Relaxed surfaces of LaNd2Co (Pnma)

Miller indices refer to the conventional cell with roughly a = 7.1 Å, b = 9.9 Å, c = 6.6 Å. A slab's termination, or an adsorbate's site, needn't be the most stable one. Unless it was free, the lattice is the bulk crystal's, which may come from another functional.

A (031) slab with C added as an adsorbate (1 C, 12 Co, 12 La and 24 Nd atoms), relaxed in RPBE with the first 24 atoms held:
49
Lattice="7.1577 0 0 0 22.4464 0 0 0 23.4149" pbc="T T F"
La 0.536 10.75 7.089
La 3.042 21.973 7.089
Nd 1.049 6.782 7.2
Nd 2.53 18.005 7.2
Co 0.947 0.591 7.406
Nd 2.259 3.193 7.416
Co 2.632 11.814 7.406
Nd 1.32 14.417 7.416
Nd 4.625 5.9 7.575
La 4.102 9.493 7.587
Nd 6.111 17.124 7.575
La 6.634 20.717 7.587
Nd 5.94 2.315 7.861
Nd 4.797 13.539 7.861
Co 6.309 8.574 8.456
Co 4.427 19.797 8.456
Co 2.558 5.792 9.372
Co 1.02 17.015 9.372
Nd 1.144 0.81 10.18
La 0.357 4.827 10.161
Nd 2.435 12.033 10.18
La 3.222 16.05 10.161
Nd 1.233 8.455 10.376
Nd 2.346 19.678 10.376
Nd 5.946 11.087 10.503
Nd 4.83 22.328 10.529
Nd 4.715 7.527 10.744
Nd 5.989 18.738 10.734
La 3.934 3.509 10.758
La 6.748 14.793 10.774
Co 4.487 13.609 11.175
Co 6.145 2.562 11.571
Co 2.761 22.17 12.433
Co 0.856 10.939 12.502
Nd 2.344 6.026 13.059
Nd 1.289 17.233 13.124
Nd 1.065 2.404 13.349
La 2.982 10.084 13.32
C 0.119 15.028 13.325
La 0.537 21.274 13.328
Nd 2.229 13.721 13.407
Nd 5.826 5.119 13.499
Co 4.512 7.734 13.528
Co 6.266 18.933 13.514
Nd 6.002 12.889 13.614
Nd 4.64 1.517 13.723
La 6.584 8.792 13.833
La 4.177 20.051 13.832
Nd 5.268 16.303 13.918

A (031) slab with C added as an adsorbate (1 C, 12 Co, 12 La and 24 Nd atoms), relaxed in RPBE with the first 24 atoms held:
49
Lattice="7.1577 0 0 0 22.4464 0 0 0 23.4149" pbc="T T F"
La 0.536 10.75 7.089
La 3.042 21.973 7.089
Nd 1.049 6.782 7.2
Nd 2.53 18.005 7.2
Co 0.947 0.591 7.406
Nd 2.259 3.193 7.416
Co 2.632 11.814 7.406
Nd 1.32 14.417 7.416
Nd 4.625 5.9 7.575
La 4.102 9.493 7.587
Nd 6.111 17.124 7.575
La 6.634 20.717 7.587
Nd 5.94 2.315 7.861
Nd 4.797 13.539 7.861
Co 6.309 8.574 8.456
Co 4.427 19.797 8.456
Co 2.558 5.792 9.372
Co 1.02 17.015 9.372
Nd 1.144 0.81 10.18
La 0.357 4.827 10.161
Nd 2.435 12.033 10.18
La 3.222 16.05 10.161
Nd 1.233 8.455 10.376
Nd 2.346 19.678 10.376
Nd 5.931 11.146 10.518
Nd 4.804 22.316 10.538
La 3.939 3.526 10.718
La 6.812 14.733 10.75
Nd 6.011 18.746 10.727
Nd 4.847 7.534 10.839
Co 6.113 2.451 11.448
Co 4.606 13.787 11.496
C 0.003 6.912 12.116
Co 0.833 11.167 12.42
Co 2.705 22.21 12.461
Nd 2.144 6.009 13.037
Nd 1.199 17.253 13.071
Nd 0.985 2.403 13.334
La 3.166 10.071 13.346
Nd 2.54 13.641 13.322
La 0.486 21.286 13.316
Nd 5.843 5.325 13.465
Co 4.116 7.945 13.532
Nd 4.883 16.38 13.494
Co 6.187 18.975 13.495
Nd 4.559 1.594 13.659
Nd 6.142 12.795 13.703
La 6.761 8.768 13.753
La 4.089 20.051 13.845

A (031) slab with O added as an adsorbate (12 Co, 12 La, 24 Nd and 1 O atoms), relaxed in RPBE with the first 24 atoms held:
49
Lattice="7.1577 0 0 0 22.4464 0 0 0 23.4149" pbc="T T F"
La 0.536 10.75 7.089
La 3.042 21.973 7.089
Nd 1.049 6.782 7.2
Nd 2.53 18.005 7.2
Co 0.947 0.591 7.406
Nd 2.259 3.193 7.416
Co 2.632 11.814 7.406
Nd 1.32 14.417 7.416
Nd 4.625 5.9 7.575
La 4.102 9.493 7.587
Nd 6.111 17.124 7.575
La 6.634 20.717 7.587
Nd 5.94 2.315 7.861
Nd 4.797 13.539 7.861
Co 6.309 8.574 8.456
Co 4.427 19.797 8.456
Co 2.558 5.792 9.372
Co 1.02 17.015 9.372
Nd 1.144 0.81 10.18
La 0.357 4.827 10.161
Nd 2.435 12.033 10.18
La 3.222 16.05 10.161
Nd 1.233 8.455 10.376
Nd 2.346 19.678 10.376
Nd 5.927 11.089 10.508
Nd 4.819 22.349 10.536
La 3.932 3.513 10.749
Nd 4.717 7.523 10.737
Nd 5.999 18.752 10.731
La 6.798 14.733 10.751
Co 6.163 2.565 11.547
Co 4.565 13.807 11.557
Co 0.816 10.87 12.419
Co 2.753 22.274 12.444
Nd 2.35 6.003 13.07
Nd 1.314 17.287 13.188
Nd 1.077 2.409 13.345
La 3.015 10.03 13.323
La 0.51 21.287 13.315
Nd 2.446 13.708 13.441
Nd 5.838 5.126 13.498
Co 4.495 7.714 13.506
Co 6.177 19.05 13.518
Nd 4.898 16.321 13.611
Nd 4.661 1.581 13.718
Nd 6.03 12.699 13.659
La 6.59 8.782 13.835
La 4.125 20.127 13.837
O 2.779 15.852 14.192

A (031) slab with O added as an adsorbate (12 Co, 12 La, 24 Nd and 1 O atoms), relaxed in RPBE with the first 24 atoms held:
49
Lattice="7.1577 0 0 0 22.4464 0 0 0 23.4149" pbc="T T F"
La 0.536 10.75 7.089
La 3.042 21.973 7.089
Nd 1.049 6.782 7.2
Nd 2.53 18.005 7.2
Co 0.947 0.591 7.406
Nd 2.259 3.193 7.416
Co 2.632 11.814 7.406
Nd 1.32 14.417 7.416
Nd 4.625 5.9 7.575
La 4.102 9.493 7.587
Nd 6.111 17.124 7.575
La 6.634 20.717 7.587
Nd 5.94 2.315 7.861
Nd 4.797 13.539 7.861
Co 6.309 8.574 8.456
Co 4.427 19.797 8.456
Co 2.558 5.792 9.372
Co 1.02 17.015 9.372
Nd 1.144 0.81 10.18
La 0.357 4.827 10.161
Nd 2.435 12.033 10.18
La 3.222 16.05 10.161
Nd 1.233 8.455 10.376
Nd 2.346 19.678 10.376
Nd 5.917 11.096 10.545
Nd 4.812 22.351 10.567
Nd 4.727 7.499 10.741
Nd 6.021 18.761 10.74
La 3.937 3.515 10.766
La 6.807 14.729 10.757
Co 6.149 2.522 11.451
Co 4.598 13.783 11.556
Co 0.83 10.975 12.454
Co 2.732 22.253 12.491
Nd 2.404 5.911 13.121
Nd 1.222 17.256 13.056
Nd 1.135 2.53 13.272
La 3.039 10.043 13.338
Nd 2.526 13.639 13.339
La 0.584 21.335 13.342
O 3.486 3.799 13.498
Nd 5.712 5.077 13.505
Co 4.499 7.755 13.522
Nd 4.9 16.36 13.484
Co 6.214 18.989 13.517
Nd 6.099 12.763 13.722
Nd 4.598 1.71 13.751
La 4.143 20.03 13.84
La 6.589 8.806 13.861

A (031) slab (12 Co, 12 La and 24 Nd atoms), relaxed in RPBE with the first 24 atoms held:
48
Lattice="7.1577 0 0 0 22.4464 0 0 0 23.4149" pbc="T T F"
La 0.536 10.75 7.089
La 3.042 21.973 7.089
Nd 1.049 6.782 7.2
Nd 2.53 18.005 7.2
Co 0.947 0.591 7.406
Nd 2.259 3.193 7.416
Co 2.632 11.814 7.406
Nd 1.32 14.417 7.416
Nd 4.625 5.9 7.575
La 4.102 9.493 7.587
Nd 6.111 17.124 7.575
La 6.634 20.717 7.587
Nd 5.94 2.315 7.861
Nd 4.797 13.539 7.861
Co 6.309 8.574 8.456
Co 4.427 19.797 8.456
Co 2.558 5.792 9.372
Co 1.02 17.015 9.372
Nd 1.144 0.81 10.18
La 0.357 4.827 10.161
Nd 2.435 12.033 10.18
La 3.222 16.05 10.161
Nd 1.233 8.455 10.376
Nd 2.346 19.678 10.376
Nd 5.923 11.109 10.543
Nd 4.813 22.333 10.543
Nd 4.725 7.529 10.735
Nd 6.011 18.752 10.735
La 3.938 3.513 10.752
La 6.798 14.736 10.753
Co 6.145 2.549 11.551
Co 4.591 13.772 11.551
Co 0.843 10.991 12.458
Co 2.735 22.215 12.458
Nd 2.37 6.023 13.05
Nd 1.208 17.247 13.049
Nd 1.058 2.422 13.344
La 3.07 10.058 13.322
Nd 2.522 13.645 13.344
La 0.507 21.281 13.322
Nd 5.848 5.147 13.499
Co 4.537 7.742 13.511
Nd 4.887 16.371 13.499
Co 6.197 18.966 13.512
Nd 4.633 1.558 13.716
Nd 6.104 12.781 13.717
La 6.631 8.818 13.838
La 4.104 20.043 13.838
